Relaxed surfaces of LaMg3 (Fm-3m)

Miller indices refer to the conventional cell with roughly a = 7.5 Å. A slab's termination, or an adsorbate's site, needn't be the most stable one. Unless it was free, the lattice is the bulk crystal's, which may come from another functional.

A (110) slab (6 La and 18 Mg atoms), relaxed in r2SCAN:
24
Lattice="5.3042 0 0 0 7.5013 0 0 0 28.9005" pbc="T T F"
Mg 2.652 1.974 7.605
Mg 2.652 5.527 7.605
La 0 0 7.863
Mg 0 3.751 8.023
Mg 2.652 0 10.407
La 2.652 3.751 10.364
Mg 0 1.851 10.525
Mg 0 5.65 10.525
Mg 2.652 1.885 13.066
Mg 0 3.751 13.128
Mg 2.652 5.616 13.066
La 0 0 13.167
La 2.652 3.751 15.734
Mg 2.652 0 15.773
Mg 0 1.866 15.835
Mg 0 5.635 15.835
Mg 2.652 1.9 18.375
Mg 2.652 5.602 18.375
La 0 0 18.537
Mg 0 3.751 18.493
Mg 2.652 0 20.877
La 2.652 3.751 21.037
Mg 0 1.777 21.295
Mg 0 5.725 21.295

A (100) slab (4 La and 12 Mg atoms), relaxed in r2SCAN with the first 8 atoms held:
16
Lattice="5.3042 0 0 0 5.3042 0 0 0 28.7672" pbc="T T F"
Mg 0 0 11.571
La 2.652 2.652 11.571
Mg 2.652 0 13.446
Mg 0 2.652 13.446
La 0 0 15.321
Mg 2.652 2.652 15.321
Mg 2.652 0 17.197
Mg 0 2.652 17.197
La 0 0 7.767
Mg 2.652 2.652 7.995
Mg 2.652 0 9.687
Mg 0 2.652 9.687
La 2.652 2.652 19.035
Mg 0 0 19.081
Mg 2.652 0 21.068
Mg 0 2.652 21.068

A (210) slab (14 La and 42 Mg atoms), relaxed in r2SCAN:
56
Lattice="7.5013 0 0 0 16.7733 0 0 0 27.3813" pbc="T T F"
La 0 0.32 7.903
Mg 3.751 0.073 8.147
Mg 1.768 14.327 8.504
Mg 5.734 14.327 8.504
Mg 2.097 6.096 8.661
Mg 5.404 6.096 8.661
La 0 11.649 9.421
La 3.751 3.297 9.466
Mg 3.751 11.811 9.6
Mg 0 3.416 9.723
Mg 2.037 9.009 10.017
Mg 5.464 9.009 10.017
Mg 1.865 0.851 10.479
Mg 5.636 0.851 10.479
La 3.751 15.016 11.081
La 0 6.645 11.191
Mg 0 15.114 11.165
Mg 3.751 6.648 11.343
Mg 1.826 12.569 11.948
Mg 5.676 12.569 11.948
Mg 1.967 4.194 12.118
Mg 5.534 4.194 12.118
La 3.751 10.034 12.646
Mg 0 10.023 12.705
La 0 1.732 12.927
Mg 3.751 1.681 12.942
Mg 1.868 7.548 13.691
Mg 5.634 7.548 13.691
Mg 1.907 15.935 13.691
Mg 5.594 15.935 13.691
Mg 3.751 13.415 14.44
La 0 13.364 14.454
Mg 0 5.073 14.676
La 3.751 5.062 14.735
Mg 1.967 10.902 15.263
Mg 5.534 10.902 15.263
Mg 1.826 2.527 15.433
Mg 5.676 2.527 15.433
Mg 3.751 8.448 16.038
La 0 8.451 16.19
Mg 0 16.755 16.217
La 3.751 0.08 16.3
Mg 1.865 14.245 16.902
Mg 5.636 14.245 16.902
Mg 2.037 6.087 17.364
Mg 5.464 6.087 17.364
Mg 0 11.68 17.659
Mg 3.751 3.285 17.781
La 3.751 11.799 17.915
La 0 3.447 17.961
Mg 2.097 9 18.721
Mg 5.404 9 18.721
Mg 1.768 0.769 18.877
Mg 5.734 0.769 18.877
Mg 3.751 15.023 19.234
La 0 14.776 19.479

A (311) slab (14 La and 42 Mg atoms), relaxed in r2SCAN:
56
Lattice="5.3042 0 0 0 17.592 0 0 0 31.472" pbc="T T F"
La 0 0.391 7.943
Mg 0 14.621 8.427
Mg 2.652 6.15 8.458
Mg 0 11.326 9.145
Mg 2.652 2.359 9.195
Mg 0 7.935 9.262
Mg 2.652 16.67 9.416
La 0 4.666 9.996
Mg 2.652 9.918 10.026
La 2.652 13.408 10.029
Mg 0 1.617 10.845
Mg 0 16.032 11.205
Mg 2.652 7.111 11.353
Mg 0 12.875 11.826
Mg 2.652 3.983 11.864
La 0 9.602 12.136
La 2.652 0.736 12.363
Mg 2.652 15.103 12.831
Mg 0 6.351 12.888
Mg 2.652 11.956 13.405
Mg 0 3.223 13.552
Mg 2.652 8.789 13.979
Mg 0 0.01 14.051
La 0 14.407 14.602
La 2.652 5.591 14.673
Mg 0 11.16 15.053
Mg 2.652 2.388 15.185
Mg 0 7.996 15.736
Mg 2.652 16.792 15.736
Mg 2.652 13.605 16.287
Mg 0 4.833 16.419
La 2.652 10.401 16.799
La 0 1.586 16.87
Mg 0 15.983 17.421
Mg 2.652 7.204 17.493
Mg 0 12.77 17.92
Mg 2.652 4.036 18.067
Mg 2.652 0.89 18.641
Mg 0 9.641 18.584
La 2.652 15.256 19.109
La 0 6.391 19.336
Mg 0 3.117 19.646
Mg 2.652 12.01 19.608
Mg 2.652 8.882 20.119
Mg 0 17.553 20.267
Mg 0 14.376 20.627
La 2.652 2.585 21.443
Mg 2.652 6.075 21.446
La 0 11.327 21.476
Mg 2.652 16.915 22.056
Mg 0 8.058 22.21
Mg 0 4.667 22.327
Mg 2.652 13.634 22.277
Mg 0 1.371 23.045
Mg 2.652 9.842 23.014
La 0 15.602 23.529

A (321) slab (11 La and 33 Mg atoms), relaxed in r2SCAN:
44
Lattice="9.1871 0 0 3.0624 11.4584 0 0 0 25.664" pbc="T T F"
Mg 9.049 5.703 7.629
La 7.938 8.87 7.91
Mg 3.071 0.234 7.955
Mg 1.466 2.983 8.14
Mg 4.708 8.585 8.546
Mg 7.592 2.893 8.849
Mg 2.986 5.769 8.85
La 12.163 11.381 8.812
Mg 6.217 5.806 8.94
La 4.408 2.733 9.817
Mg 9.029 11.272 9.791
Mg 10.669 8.357 9.966
La 9.43 4.94 10.693
Mg 6.121 10.54 10.833
Mg 7.657 7.711 10.931
Mg 1.478 1.845 11.005
La 4.462 7.287 11.548
Mg 7.62 1.631 11.799
Mg 6.294 4.514 11.903
Mg 3.162 10.331 11.946
Mg 4.605 1.228 12.706
Mg 3.062 4.092 12.832
La 9.187 9.821 12.832
Mg 10.707 6.957 12.958
Mg 6.025 9.312 13.718
Mg 9.018 3.671 13.761
Mg 7.692 6.553 13.865
La 1.663 0.898 14.116
Mg 7.655 0.474 14.733
Mg 4.646 6.34 14.659
Mg 3.066 9.103 14.831
La 5.882 3.245 14.971
Mg 7.705 11.286 15.698
La 1.716 5.451 15.847
Mg 9.345 8.371 15.873
Mg 9.095 2.379 16.724
Mg 3.138 2.416 16.814
Mg 7.72 5.292 16.815
La 6.211 8.262 16.852
Mg 4.479 11.058 17.118
Mg 4.659 5.202 17.524
Mg 3.054 7.95 17.709
La 10.436 10.773 17.754
Mg 6.263 2.481 18.035
